Relaxed structures: amorphous SiO2/HfO2 with an oxide layer of 50% Ac and 50% Be

Each slab has the added oxide between SiO2 below and HfO2 above. Learned potentials melted, quenched and relaxed it. DFT then relaxed only its middle, for up to 12 steps.

A slab (Ac4Be4Hf24O106Si24), relaxed in r2SCAN:
162
Lattice="10.5 0 0 0 10.5 0 0 0 29" pbc="T T F"
O 6.786 10.088 5.393
O 1.712 0.873 5.522
O 9.535 0.22 5.598
O 4.285 0.281 5.587
O 4.627 8.132 5.653
O 3.583 2.873 5.945
O 4.343 5.45 5.9
O 7.779 2.079 5.953
O 2.183 6.984 5.968
Si 5.308 9.598 6.004
Si 8.001 0.454 6.131
Si 3.167 1.306 6.154
Si 0.483 0.132 6.333
O 9.868 6.897 6.277
Si 3.774 6.914 6.364
O 8.024 4.979 6.544
O 0.832 9.074 6.607
Si 4.42 4.039 6.728
Si 0.841 7.464 6.756
Si 7.532 3.424 6.876
O 5.934 3.531 6.935
Si 8.569 6.41 7.167
O 7.524 7.674 7.409
O 5.565 9.463 7.601
O 7.997 10.326 7.66
O 0.487 0.898 7.78
O 3.092 1.121 7.759
O 3.866 6.94 8.009
O 8.294 2.97 8.228
O 3.903 4.361 8.242
Si 7.041 9.083 8.162
O 1.005 6.893 8.28
Si 1.804 0.98 8.725
O 9.058 6.115 8.677
Si 3.947 5.738 9.115
Si 10.356 6.747 9.472
O 2.102 10.172 9.627
O 6.97 8.736 9.721
O 1.444 2.184 9.828
Si 8.126 2.736 9.814
O 2.538 5.444 9.752
O 8.534 1.201 10.188
O 4.64 9.766 10.206
O 4.984 5.998 10.324
O 9.874 8.108 10.271
O 6.63 2.918 10.479
O 9.058 3.786 10.652
O 0.431 5.883 10.75
Si 3.237 10.287 10.808
Si 5.944 9.157 10.907
O 3.477 1.413 11.063
Si 1.931 5.465 11.201
Si 2.152 2.316 11.3
Si 8.147 0.575 11.638
O 6.736 10.284 11.726
O 2.095 3.919 11.781
Si 4.547 6.598 11.79
Si 9.413 8.493 11.796
O 2.902 6.569 11.947
O 5.364 8.001 11.896
O 9.434 10.138 12.041
Si 6.556 2.885 12.133
O 2.744 9.542 12.105
Si 8.93 4.215 12.211
O 8.022 8.002 12.348
O 7.752 1.809 12.611
O 7.336 4.26 12.633
O 9.226 5.768 12.57
O 1.589 1.751 12.747
O 5.179 2.681 12.821
O 0.11 7.947 12.871
O 9.871 3.363 13.149
O 5.009 5.84 13.106
Si 10.346 6.453 13.525
O 1.15 5.536 13.652
Ac 1.496 9.995 13.998
Hf 1.137 3.345 14.059
Ac 7.075 6.598 14.06
O 2.927 3.785 14.804
Ac 4.412 1.912 14.89
O 9.532 6.619 14.921
O 3.814 9.958 14.85
Ac 3.508 6.027 15.134
O 1.071 1.659 15.456
O 5.765 5.054 15.646
Be 4.856 9.368 15.743
O 0.107 3.939 15.853
O 5.654 8.016 15.864
O 1.351 6.751 16.289
Be 0.256 2.538 16.419
O 6.025 2.418 16.526
O 1.409 9.524 16.467
Hf 10.232 5.72 16.65
O 5.362 10.236 17.005
O 8.211 5.733 17.092
Hf 6.536 4.384 17.263
O 3.342 1.701 17.361
O 3.439 6.84 17.551
O 7.789 9.738 17.615
Hf 1.615 0.633 17.729
O 8.02 2.829 17.706
Hf 6.79 1.131 17.842
Hf 1.642 8.066 17.839
Hf 6.25 8.262 17.819
Be 4.247 0.394 17.941
O 0.085 2.019 17.864
O 10.166 7.298 18.254
O 6.209 6.289 18.367
O 3.173 9.804 18.351
O 4.921 4.213 18.477
O 10.12 4.724 18.63
O 0.444 9.778 18.796
O 5.217 1.253 19.047
Hf 8.609 6.144 19.101
Hf 3.665 2.736 19.189
Hf 9.307 2.975 19.17
Hf 4.19 6.128 19.18
Hf 9.075 9.625 19.187
O 5.017 8.281 19.329
O 8.189 0.966 19.541
O 7.847 8.015 19.584
Be 3.684 9.05 19.648
O 2.228 1.343 19.654
O 7.777 4.399 19.687
O 2.742 4.518 19.654
O 2.544 7.838 19.731
O 3.742 2.719 21.288
O 8.993 2.715 21.285
O 3.743 6.218 21.287
O 8.992 6.214 21.285
O 3.742 9.716 21.287
O 8.992 9.714 21.285
O 1.214 2.715 21.484
O 6.465 2.714 21.482
O 1.215 6.217 21.482
O 6.463 6.214 21.48
O 1.214 9.717 21.483
O 6.463 9.715 21.481
Hf 2.327 0.966 21.771
Hf 7.577 0.965 21.767
Hf 2.327 4.468 21.771
Hf 7.578 4.465 21.767
Hf 2.328 7.967 21.77
Hf 7.577 7.965 21.768
Hf 4.992 2.715 22.872
Hf 10.24 2.714 22.871
Hf 4.991 6.214 22.871
Hf 10.239 6.214 22.871
Hf 4.991 9.714 22.872
Hf 10.241 9.714 22.872
O 3.693 0.968 23.245
O 8.943 0.967 23.243
O 3.693 4.471 23.247
O 8.943 4.466 23.244
O 3.694 7.968 23.246
O 8.943 7.965 23.243
O 0.885 0.964 23.295
O 6.136 0.965 23.294
O 0.884 4.465 23.293
O 6.136 4.464 23.293
O 0.885 7.965 23.295
O 6.136 7.964 23.291

A slab (Ac4Be4Hf24O106Si24), relaxed in r2SCAN:
162
Lattice="10.5 0 0 0 10.5 0 0 0 28" pbc="T T F"
O 10.209 9.089 5.036
O 7.659 10.104 5.026
O 9.969 1.146 5.123
O 5.818 1.536 5.14
O 5.078 9.391 5.101
O 4.571 6.675 5.217
O 2.568 8.235 5.236
O 1.618 2.688 5.386
Si 6.171 0 5.602
O 4.926 4.071 5.587
O 2.42 5.132 5.627
Si 9.177 10.267 5.556
Si 4.148 8.184 5.69
Si 1.2 8.951 5.75
O 7.561 3.459 5.775
O 1.77 10.483 5.762
Si 0.911 1.338 5.892
Si 6.017 2.934 5.98
Si 4.015 5.354 6.005
Si 1.333 4.062 6.221
O 10.188 4.301 6.227
Si 8.727 3.839 6.865
O 0.701 8.116 7.054
O 6.209 0.022 7.232
O 9.097 10.41 7.196
O 4.386 8.223 7.313
O 0.667 1.459 7.492
O 5.759 2.565 7.551
O 4.184 5.686 7.614
O 1.819 3.884 7.742
O 8.077 5.046 7.726
O 8.884 2.545 7.838
Si 9.695 1.157 8.082
Si 5.887 1.155 8.341
Si 4.749 7.035 8.373
O 6.361 6.863 8.583
Si 0.97 7.788 8.589
O 1.515 6.305 8.782
Si 7.366 5.669 9.005
O 4.471 0.773 9.154
Si 1.845 4.747 9.166
O 1.702 9.177 9.175
O 10.101 8.191 9.445
O 9.962 0.476 9.537
O 6.986 1.216 9.546
O 6.557 4.519 9.842
O 4.173 7.434 9.765
O 3.248 4.814 10.031
O 8.528 6.209 9.951
Si 0.273 9.607 9.988
O 0.748 4.228 10.261
Si 3.97 0.523 10.695
O 3.611 9.429 11.124
Si 6.804 1.212 11.163
Si 4.417 8.009 11.239
O 2.636 1.096 11.378
Si 6.546 4.282 11.443
Si 8.717 6.378 11.54
O 0.608 9.672 11.544
O 5.255 0.972 11.581
Si 3.563 5.199 11.603
O 5.907 8.387 11.695
O 7.058 2.73 11.781
O 7.617 10.478 11.831
Si 0.621 4.621 11.878
O 10.236 6.008 11.934
Be 2.101 9.928 11.896
O 5.003 4.47 11.952
O 8.452 7.918 11.966
O 3.784 6.778 12.069
O 7.571 5.332 12.156
O 2.188 4.83 12.382
Si 7.263 8.945 12.431
O 10.416 3.582 12.836
O 2.393 9.876 13.377
Hf 2.432 1.377 13.655
O 3.669 2.887 14.007
O 7.379 8.982 13.997
O 0.524 1.478 14.21
Ac 10.165 9.59 14.338
Ac 6.049 2.262 14.559
O 5.376 0.004 14.726
O 1.232 7.821 14.838
Hf 10.267 3.255 14.887
Be 6.752 9.933 15.127
O 0.59 5.007 15.229
O 2.847 0.764 15.431
O 8.428 3.489 15.413
O 4.674 6.664 15.38
O 7.915 0.57 15.476
Ac 3.563 8.793 15.514
Ac 3.285 4.597 15.831
O 9.209 7.927 15.818
O 5.817 4.409 15.858
Be 5.902 5.953 15.883
Hf 0.346 6.753 16.151
O 0.787 2.678 16.738
O 7.204 6.208 16.773
O 1.012 9.819 16.832
O 6.539 9.381 16.899
O 6.34 2.364 17.061
O 2.113 6.428 17.072
Hf 2.261 1.06 17.246
Hf 7.575 4.183 17.208
O 3.539 2.56 17.415
Hf 7.657 0.783 17.451
Hf 7.996 7.905 17.512
O 3.705 10.347 17.875
O 8.768 2.315 18.022
O 8.896 9.794 18.114
O 9.371 4.784 18.197
O 9.918 7.288 18.219
O 4.268 7.779 18.192
O 4.057 4.744 18.443
Hf 5.079 2.937 18.626
Hf 0.005 3.063 18.569
Hf 0.289 9.398 18.601
Hf 5.282 9.414 18.637
Hf 3.074 6.398 18.812
O 1.02 0.982 19.013
O 6.613 4.192 19.003
O 6.268 0.833 19.065
Be 10.238 5.88 19.064
O 1.152 4.721 19.152
O 1.613 7.983 19.226
O 6.806 8.058 19.153
O 5.206 2.699 20.748
O 10.455 2.697 20.744
O 5.209 6.198 20.747
O 10.46 6.2 20.746
O 5.209 9.701 20.748
O 10.458 9.702 20.747
O 2.484 2.699 20.946
O 7.734 2.698 20.943
O 2.487 6.197 20.944
O 7.737 6.198 20.941
O 2.487 9.699 20.944
O 7.735 9.699 20.951
Hf 1.373 0.948 21.229
Hf 6.623 0.948 21.233
Hf 1.373 4.448 21.231
Hf 6.623 4.448 21.23
Hf 1.375 7.948 21.23
Hf 6.624 7.948 21.232
Hf 3.958 2.698 22.335
Hf 9.21 2.697 22.331
Hf 3.961 6.197 22.334
Hf 9.21 6.197 22.332
Hf 3.961 9.698 22.333
Hf 9.213 9.697 22.335
O 0.008 0.949 22.703
O 5.257 0.95 22.706
O 0.005 4.448 22.701
O 5.256 4.447 22.704
O 0.007 7.95 22.703
O 5.257 7.947 22.704
O 2.815 0.949 22.757
O 8.067 0.95 22.759
O 2.814 4.449 22.759
O 8.065 4.448 22.754
O 2.817 7.949 22.756
O 8.066 7.945 22.758

A slab (Ac4Be4Hf24O106Si24), relaxed in r2SCAN:
162
Lattice="10.5 0 0 0 10.5 0 0 0 29" pbc="T T F"
O 7.376 3.233 5.15
O 6.539 0.26 5.558
Si 7.037 1.801 5.935
O 9.09 5.178 6.051
O 6.461 5.6 6.104
Si 7.638 4.477 6.191
O 8.537 1.467 6.463
O 10.352 9.984 6.52
O 4.227 7.091 6.564
O 6.605 8.215 6.623
O 0.634 2.072 6.744
O 5.668 2.308 6.675
O 10.481 7.232 6.779
Si 6.073 9.755 6.775
Si 5.798 6.813 6.933
O 4.453 9.65 6.912
Si 9.944 0.983 7.05
O 2.06 8.692 7.045
O 3.15 3.108 7.14
O 0.946 4.693 7.152
Si 10.15 5.696 7.176
Si 0.469 8.68 7.296
Si 3.575 8.362 7.382
Si 1.544 3.213 7.481
O 7.687 3.846 7.689
Si 4.573 2.698 7.801
O 6.627 10.364 8.191
O 5.784 6.479 8.541
O 9.738 0.863 8.65
O 5.279 3.87 8.716
O 9.519 5.755 8.669
O 4.537 1.378 8.757
O 0.088 8.867 8.878
O 3.736 7.984 8.971
O 1.504 2.949 9.069
Si 6.876 3.673 9.074
Si 5.978 0.838 9.322
O 6.976 2.117 9.563
Si 4.779 6.977 9.724
Si 10.395 10.257 9.666
O 1.343 0.419 10.031
O 7.611 4.644 10.149
Si 8.983 5.525 10.155
Si 1.321 1.995 10.374
O 3.881 5.817 10.361
O 5.706 0.171 10.76
O 5.61 7.817 10.8
O 10.197 4.773 10.972
O 8.798 6.879 11.021
O 9.551 9.982 11.002
O 10.387 2.26 11.148
O 2.484 2.269 11.503
O 0.821 7.591 11.808
Si 10.054 3.558 12.073
Ac 2.494 5.914 12.116
Si 9.824 7.315 12.213
Si 6.072 0.212 12.313
Be 5.485 7.855 12.255
O 7.656 0.289 12.553
Si 9.112 10.113 12.552
O 0.908 3.7 13.015
O 8.758 3.737 12.968
O 4.923 6.564 12.982
O 5.588 9.281 13.031
Si 2.265 2.698 13.05
O 9.06 8.522 13.088
O 5.392 1.393 13.193
O 9.863 6.194 13.458
O 10.018 0.392 13.591
O 3.267 3.837 13.607
Be 8.59 5.096 13.704
O 7.398 6.166 13.723
Si 5.888 5.688 13.939
O 5.853 4.1 14.21
O 2.052 1.672 14.284
Be 5.497 9.607 14.549
O 2.735 7.009 14.648
Hf 5.837 2.257 14.949
Hf 9.255 7.214 15.185
O 6.34 0.209 15.329
O 8.73 5.053 15.422
O 5.286 6.231 15.421
Be 1.405 7.189 15.415
O 0.382 8.342 15.354
Si 4.056 7.33 15.541
O 4.65 8.81 15.503
Ac 0.475 0.364 15.636
Ac 2.187 3.801 15.819
O 7.608 8.201 15.766
O 10.289 2.829 15.939
O 7.529 2.786 16.066
O 0.784 5.954 16.15
Si 8.919 3.611 16.181
O 4.311 2.126 16.329
Hf 6.958 9.678 16.913
O 3.561 6.998 17.038
Ac 6.949 6.057 17.334
O 9.22 7.039 17.425
O 8.676 10.46 17.615
O 9.049 4.292 17.768
O 2.287 9.995 17.809
Hf 3.613 1.043 17.937
O 1.874 2.181 17.927
O 5.386 0.023 18.074
Hf 0.168 5.951 18.077
O 2.002 4.753 18.171
O 5.046 4.899 18.286
O 6.386 8.17 18.29
Hf 3.417 6.173 18.778
O 1.434 7.232 18.949
O 7.176 2.416 19.405
Hf 8.968 0.389 19.508
O 3.876 2.384 19.456
O 10.012 2.084 19.602
Hf 1.928 3.34 19.579
Hf 1.991 9.08 19.557
Hf 5.517 3.57 19.719
Hf 8.773 3.636 19.699
O 3.842 7.839 19.745
Hf 5.393 9.229 19.664
O 0.107 4.765 19.983
O 7.147 4.922 20.122
O 0.178 9.981 20.06
O 3.607 10.308 20.112
O 7.176 10.172 20.194
O 3.51 4.742 20.262
O 1.893 3.643 21.804
O 5.387 3.644 21.803
O 8.89 3.648 21.798
O 1.888 8.895 21.801
O 5.396 8.896 21.799
O 8.887 8.896 21.801
O 1.889 0.919 22.001
O 5.393 0.919 21.994
O 8.891 0.924 21.985
O 1.893 6.169 21.996
O 5.391 6.171 21.992
O 8.89 6.172 21.994
Hf 0.14 5.058 22.284
Hf 3.641 5.054 22.289
Hf 7.139 5.056 22.284
Hf 0.138 10.307 22.285
Hf 3.64 10.307 22.284
Hf 7.143 10.304 22.283
Hf 1.89 2.392 23.388
Hf 5.392 2.389 23.386
Hf 8.89 2.391 23.38
Hf 1.891 7.641 23.384
Hf 5.392 7.641 23.384
Hf 8.889 7.641 23.385
O 0.136 1.243 23.811
O 3.642 1.241 23.812
O 7.145 1.24 23.809
O 0.139 3.684 23.755
O 3.64 3.682 23.762
O 7.139 3.681 23.754
O 0.14 6.492 23.81
O 3.642 6.493 23.812
O 7.139 6.49 23.811
O 0.135 8.934 23.756
O 3.641 8.934 23.753
O 7.14 8.933 23.759

A slab (Ac4Be4Hf24O106Si24), relaxed in r2SCAN:
162
Lattice="10.5 0 0 0 10.5 0 0 0 29" pbc="T T F"
O 6.931 1.698 5.386
O 6.355 4.455 5.615
O 7.755 9.486 5.61
O 8.863 3.273 5.735
O 6.727 7.056 5.885
Si 7.271 3.165 6.03
O 9.401 7.14 5.973
Si 6.895 0.259 6.188
O 0.881 2.665 6.223
O 5.298 10.439 6.19
O 4.234 6.1 6.3
Si 8.002 7.991 6.272
Si 5.842 5.8 6.431
O 1.516 6.285 6.439
O 3.029 1.208 6.808
O 3.01 3.944 6.83
Si 10.006 3.238 6.872
Si 2.876 5.554 7.024
Si 10.464 6.344 6.979
Si 2.219 2.569 7.142
O 10.113 4.796 7.318
Si 4.367 0.51 7.393
O 7.133 3.147 7.643
O 7.339 0.576 7.746
O 8.03 8.326 7.856
O 6.109 5.636 8.018
O 9.803 2.257 8.191
O 5.075 1.674 8.296
O 10.271 7.116 8.403
O 4.183 9.731 8.355
Si 6.678 1.872 8.513
O 2.779 5.827 8.623
O 1.797 2.549 8.722
Si 8.895 7.682 9.061
Si 0.37 2.062 9.384
Si 6.475 6.348 9.394
O 5.795 7.813 9.484
O 8.051 6.509 9.72
Si 4.535 8.839 9.678
O 0.366 0.537 9.935
O 6.917 2.062 10.068
O 3.362 7.818 10.132
O 9.289 8.846 10.127
Si 2.787 6.299 10.177
O 10.355 3.087 10.511
O 6.106 5.238 10.463
O 4.851 9.868 10.865
Si 10.275 9.876 10.931
O 1.406 6.46 11.032
O 3.604 5.18 11.056
O 1.02 9.011 11.526
Si 6.648 2.292 11.652
Si 5.095 4.943 11.661
Si 9.62 3.319 11.921
O 5.454 3.378 12.031
O 8.079 2.864 12.141
O 9.527 0.014 12.205
O 9.63 4.91 12.15
Si 1.143 7.558 12.217
O 6.366 0.878 12.355
Si 5.395 10.039 12.399
Be 6.428 7.205 12.724
O 5.406 6.041 12.799
O 6.335 8.735 12.752
O 10.471 2.506 13.018
O 10.205 7.247 12.975
Be 9.741 1.136 13.234
O 7.777 6.674 13.245
Si 9.21 5.965 13.271
O 2.265 7.534 13.371
O 4.267 10.3 13.477
Ac 8.487 8.968 14.433
O 8.986 0.885 14.564
O 3.489 5.518 14.675
Ac 1.647 3.676 14.759
O 9.353 5.31 14.751
Si 2.535 6.83 14.854
O 1.011 0.862 15.1
O 1.179 6.054 15.296
Ac 5.737 5.701 15.468
Ac 3.299 0.164 15.561
Si 10.063 1.138 15.776
O 3.216 7.96 15.8
O 3.36 2.647 15.878
Be 10.235 6.272 15.874
O 6.894 7.93 15.902
O 10.074 2.812 16.042
Be 8.853 4.313 15.993
O 10.016 7.842 15.95
O 7.36 3.901 16.116
O 9.587 0.118 16.981
O 9.507 5.165 17.206
O 4.959 9.539 17.55
O 5.162 1.732 17.649
O 1.718 4.322 17.577
O 5.056 4.323 17.566
O 1.805 9.622 17.561
O 5.069 6.921 17.671
O 1.625 1.819 17.814
O 1.624 7.097 17.822
Hf 0.039 8.434 17.83
Hf 3.388 3.061 17.912
Hf 6.739 3.075 17.874
Hf 6.665 8.267 17.855
Hf 3.351 8.254 18.011
O 8.63 2.343 18.052
Hf 0.036 3.201 18.11
O 8.608 7.677 18.091
O 7.096 9.968 18.893
O 7.083 4.665 19.081
Hf 1.676 0.404 19.247
Hf 5.156 0.43 19.195
Hf 8.739 0.657 19.183
Hf 1.673 5.677 19.243
Hf 8.77 5.948 19.16
Hf 5.152 5.629 19.251
O 10.348 9.852 19.339
O 3.408 4.523 19.46
O 10.399 4.598 19.543
O 3.408 9.751 19.5
O 3.465 1.795 19.622
O 6.8 1.838 19.696
O 10.476 1.855 19.716
O 3.446 7.038 19.674
O 6.758 7.099 19.655
O 10.477 7.121 19.661
O 1.667 0.687 21.337
O 5.169 0.687 21.336
O 8.665 0.681 21.334
O 1.661 5.936 21.334
O 5.167 5.938 21.332
O 8.67 5.931 21.332
O 1.667 3.212 21.525
O 5.166 3.213 21.523
O 8.666 3.207 21.528
O 1.667 8.462 21.526
O 5.166 8.464 21.523
O 8.668 8.458 21.525
Hf 3.417 2.096 21.817
Hf 6.915 2.094 21.819
Hf 10.417 2.093 21.817
Hf 3.415 7.347 21.815
Hf 6.916 7.345 21.813
Hf 10.416 7.342 21.818
Hf 1.666 4.679 22.916
Hf 5.167 4.68 22.913
Hf 8.667 4.679 22.917
Hf 1.667 9.929 22.918
Hf 5.168 9.93 22.917
Hf 8.667 9.927 22.917
O 3.417 0.721 23.288
O 6.917 0.721 23.293
O 10.415 0.719 23.289
O 3.417 3.53 23.343
O 6.914 3.531 23.343
O 10.418 3.528 23.343
O 3.415 5.971 23.284
O 6.916 5.972 23.285
O 10.414 5.969 23.293
O 3.418 8.779 23.344
O 6.916 8.779 23.34
O 10.417 8.778 23.345

A slab (Ac4Be4Hf24O106Si24), relaxed in r2SCAN:
162
Lattice="10.5 0 0 0 10.5 0 0 0 29" pbc="T T F"
O 0.493 5.216 5.379
O 2.573 7.153 5.567
O 10.473 7.84 5.822
O 10.097 2.412 5.982
Si 1.056 6.641 6.005
O 5.292 7.533 6.087
O 3.752 9.564 6.119
O 7.954 8.522 6.232
Si 0.107 3.94 6.371
O 7.368 5.939 6.447
Si 3.743 7.962 6.419
O 5.491 1.182 6.585
Si 6.806 7.455 6.702
O 10.063 10.273 6.709
Si 9.496 8.738 6.774
O 2.925 1.389 6.858
Si 4.159 0.345 7.011
O 8.011 1.134 7.119
Si 9.605 1.288 7.091
O 1.523 3.655 7.075
O 6.892 3.44 7.239
O 9.396 4.462 7.309
Si 6.64 1.864 7.516
Si 7.82 4.749 7.472
O 1.114 6.364 7.597
Si 2.595 2.684 7.748
O 3.295 7.754 7.983
O 3.906 3.559 8.068
O 6.683 7.696 8.314
O 9.544 8.254 8.335
O 5.128 5.672 8.536
O 4.412 10.347 8.547
O 10.08 1.79 8.585
Si 2.109 6.927 8.729
O 7.615 5.301 8.991
O 6.284 1.548 9.082
O 2.072 2.208 9.185
Si 4.027 4.717 9.189
Si 6.416 6.373 9.198
O 2.734 5.623 9.484
Si 5.192 0.555 9.762
Si 0.575 2.282 9.785
O 1.151 7.676 9.789
Si 10.053 8.036 9.869
O 0.334 3.743 10.469
O 4.131 1.454 10.636
O 4.549 4.092 10.593
O 9.092 6.989 10.654
O 9.987 9.397 10.703
O 6.457 6.673 10.78
O 6.106 10.247 10.824
O 0.565 1.203 11.004
O 8.481 0.872 11.438
Si 4.83 2.721 11.397
O 6.368 2.295 11.548
Si 9.921 0.188 11.633
Si 7.821 6.86 11.688
Si 6.932 0.78 11.817
Si 0.49 4.17 12.068
O 1.868 3.526 12.645
O 0.448 5.683 12.573
O 7.951 5.486 12.675
O 7.637 8.051 12.719
O 3.759 9.757 12.707
O 9.699 3.397 12.755
O 4.183 2.87 12.865
Be 3.218 4.124 13.111
O 10.345 0.077 13.168
Ac 2.281 0.899 13.229
O 6.689 0.33 13.341
Si 8.425 4.118 13.452
O 7.312 3.086 13.848
O 3.939 5.112 14.023
Be 0.422 6.095 14.044
Hf 5.114 9.709 14.064
O 4.948 7.669 14.468
O 10.193 7.268 14.657
O 4.14 0.706 14.881
Ac 7.721 7.205 14.946
O 8.982 4.641 14.962
Si 4.44 6.263 15.079
Ac 8.825 0.722 15.182
Ac 5.337 2.956 15.163
O 0.965 5.091 15.24
O 0.187 2.518 15.654
O 6.705 9.466 15.7
Si 10.301 4.071 15.765
O 5.796 5.63 15.823
Be 0.235 8.088 15.774
O 0.042 9.569 15.961
O 3.209 6.451 16.115
O 7.103 1.885 16.389
Hf 1.736 5.765 17.156
O 0.825 7.58 17.172
O 2.449 3.831 17.449
O 10.329 4.345 17.416
O 7.489 7.517 17.446
O 2.21 0.618 17.625
Hf 6.267 9.226 17.632
O 10.151 0.858 17.668
O 5.122 3.804 17.738
O 5.085 0.585 17.755
O 7.588 4.198 17.799
O 5.005 7.576 17.761
Hf 1.175 2.322 17.947
Hf 0.874 9.565 17.861
Hf 6.42 5.863 18.04
Hf 6.489 2.263 18.218
O 7.56 10.454 18.51
O 2.681 5.901 18.958
O 2.595 9.111 19.01
Hf 3.732 0.492 19.184
Hf 3.748 3.986 19.179
Hf 9.035 4.253 19.212
Hf 3.827 7.574 19.332
Hf 9.117 0.727 19.352
O 2.61 2.285 19.439
O 7.967 2.424 19.549
O 10.475 2.507 19.63
O 7.841 5.955 19.57
O 10.344 9.523 19.608
O 5.133 5.744 19.686
O 5.111 9.305 19.721
O 5.088 2.264 19.776
O 10.288 5.865 19.776
Be 9.049 6.785 19.991
O 3.983 0.567 21.379
O 9.233 0.564 21.375
O 3.983 4.071 21.382
O 9.235 4.065 21.371
O 3.982 7.567 21.382
O 9.232 7.564 21.372
O 1.263 0.563 21.579
O 6.513 0.563 21.566
O 1.264 4.062 21.576
O 6.513 4.063 21.567
O 1.263 7.565 21.577
O 6.51 7.561 21.573
Hf 0.15 2.313 21.861
Hf 5.398 2.313 21.857
Hf 0.151 5.813 21.857
Hf 5.396 5.811 21.865
Hf 0.149 9.312 21.86
Hf 5.398 9.313 21.859
Hf 2.737 0.563 22.967
Hf 7.984 0.561 22.957
Hf 2.735 4.063 22.968
Hf 7.986 4.061 22.956
Hf 2.735 7.563 22.969
Hf 7.987 7.56 22.958
O 4.033 2.317 23.334
O 9.281 2.316 23.331
O 4.033 5.814 23.343
O 9.282 5.811 23.328
O 4.035 9.316 23.338
O 9.282 9.309 23.332
O 1.59 2.313 23.393
O 6.84 2.311 23.38
O 1.59 5.814 23.388
O 6.84 5.809 23.386
O 1.591 9.314 23.392
O 6.841 9.314 23.381

A slab (Ac4Be4Hf24O106Si24), relaxed in r2SCAN:
162
Lattice="10.5 0 0 0 10.5 0 0 0 29" pbc="T T F"
O 1.396 0.926 5.344
O 4.021 1.155 5.385
O 2.792 8.955 5.39
O 6.609 2.054 5.539
O 0.823 3.657 5.649
Si 2.76 0.124 5.804
O 9.337 1.757 5.791
O 4.261 6.503 5.841
O 4.731 3.863 5.914
Si 0.438 2.083 6.034
Si 5.057 2.26 6.072
O 1.676 6.366 6.238
Si 2.963 7.455 6.221
Si 7.914 2.068 6.544
O 9.622 5.495 6.45
Si 0.707 5.04 6.588
Si 5.08 5.308 6.639
O 6.716 5.609 6.652
O 8.079 3.522 7.248
Si 8.201 5.135 7.221
O 2.84 0.066 7.423
O 0.707 1.94 7.616
O 7.493 1.018 7.735
O 5.08 1.998 7.684
O 3.342 8.028 7.698
O 5.368 9.921 7.998
O 1.086 4.467 8.1
O 4.499 5.243 8.168
Si 3.788 9.513 8.191
Si 6.01 0.874 8.414
O 8.447 5.785 8.678
Si 0.792 3.009 8.819
O 9.888 2.834 9.627
Si 4.218 5.876 9.628
O 9.601 8.194 9.617
O 2.783 6.689 9.726
O 2.006 2.663 9.791
Si 8.909 6.748 9.881
O 5.327 7.074 9.919
O 3.669 9.305 9.872
O 5.892 0.842 9.994
Be 9.771 1.505 10.182
O 10.02 0.137 10.522
Si 2.79 8.028 10.625
O 9.977 5.905 10.733
O 1.362 8.692 10.841
Si 10.281 9.104 10.809
Be 5.025 10.254 10.755
O 4.31 4.879 10.858
O 7.688 7.128 10.878
Si 6.194 7.566 11.178
Ac 3.298 2.822 11.647
O 5.903 9.081 11.619
O 4.295 0.532 11.89
O 3.473 7.47 12.033
O 0.368 4.105 12.292
Si 10.033 5.478 12.268
O 9.729 8.754 12.322
O 5.863 6.489 12.561
O 8.487 5.377 12.83
Si 4.143 6.311 12.972
O 0.394 6.576 13.122
Hf 5.615 0.3 13.324
O 9.546 2.172 13.36
O 1.655 2.178 13.507
O 3.605 4.879 13.48
Si 7.06 5.532 13.526
Si 0.337 3.131 13.623
Si 0.033 8.164 13.615
O 7.555 0.443 13.682
O 6.246 4.227 13.853
O 1.449 8.856 13.925
O 4.675 1.874 14.111
Si 8.806 1.196 14.441
O 4.087 7.044 14.469
O 4.743 9.636 14.631
O 7.196 6.468 14.848
O 0.32 4.109 14.883
O 9.833 7.83 15.039
O 9.937 0.19 15.088
Ac 1.934 0.371 15.061
Hf 4.735 3.572 15.114
Si 4.378 8.301 15.42
Ac 1.41 6.108 15.527
O 8.236 2.098 15.609
O 2.935 3.528 16.093
Si 6.457 6.419 16.281
O 3.093 8.644 16.312
O 5.364 5.242 16.422
O 5.718 7.931 16.354
O 5.846 2.713 16.592
Be 7.289 2.03 16.724
Ac 9.379 9.102 17.087
O 7.451 6.031 17.508
O 2.982 5.878 17.645
O 0.88 7.658 17.579
O 7.3 0.618 17.67
O 0.96 10.41 17.66
O 4.065 0.326 17.857
O 0.368 4.72 17.938
Hf 2.325 3.944 17.954
O 7.964 3.266 18.078
Hf 6.104 4.041 18.148
Hf 5.767 9.642 18.166
Hf 2.439 8.986 18.279
O 4.186 3.556 18.642
O 7.247 8.422 18.569
Be 9.508 3.926 18.664
O 4.394 8.212 18.706
O 2.147 2.259 19.071
O 9.812 2.482 19.29
Hf 0.585 6.394 19.257
Hf 0.624 0.968 19.41
Hf 4.146 1.591 19.427
Hf 7.895 1.563 19.401
Hf 3.843 6.391 19.383
Hf 7.798 6.732 19.447
O 9.531 7.636 19.384
O 6.062 2.484 19.587
O 5.84 5.558 19.665
O 2.201 7.61 19.747
O 9.293 0.015 19.792
O 9.197 5.11 19.785
O 2.262 5.051 19.908
O 2.35 10.335 19.903
O 5.75 10.48 19.906
O 0.562 1.099 21.508
O 4.072 1.099 21.51
O 7.561 1.099 21.51
O 0.566 6.35 21.507
O 4.07 6.347 21.509
O 7.564 6.349 21.509
O 0.566 3.819 21.697
O 4.068 3.818 21.699
O 7.57 3.819 21.701
O 0.562 9.07 21.711
O 4.066 9.069 21.708
O 7.56 9.068 21.709
Hf 2.318 4.933 21.985
Hf 5.818 4.936 21.985
Hf 9.318 4.933 21.987
Hf 2.314 10.181 21.992
Hf 5.813 10.186 21.997
Hf 9.31 10.182 21.994
Hf 0.564 2.346 23.091
Hf 4.066 2.347 23.092
Hf 7.566 2.347 23.094
Hf 0.563 7.593 23.097
Hf 4.064 7.593 23.097
Hf 7.561 7.593 23.098
O 2.314 1.047 23.464
O 9.311 1.047 23.466
O 5.814 1.051 23.473
O 2.315 3.489 23.51
O 5.817 3.493 23.512
O 9.319 3.491 23.516
O 2.314 6.294 23.463
O 5.815 6.296 23.467
O 9.314 6.296 23.465
O 2.314 8.736 23.52
O 5.811 8.74 23.526
O 9.31 8.737 23.521
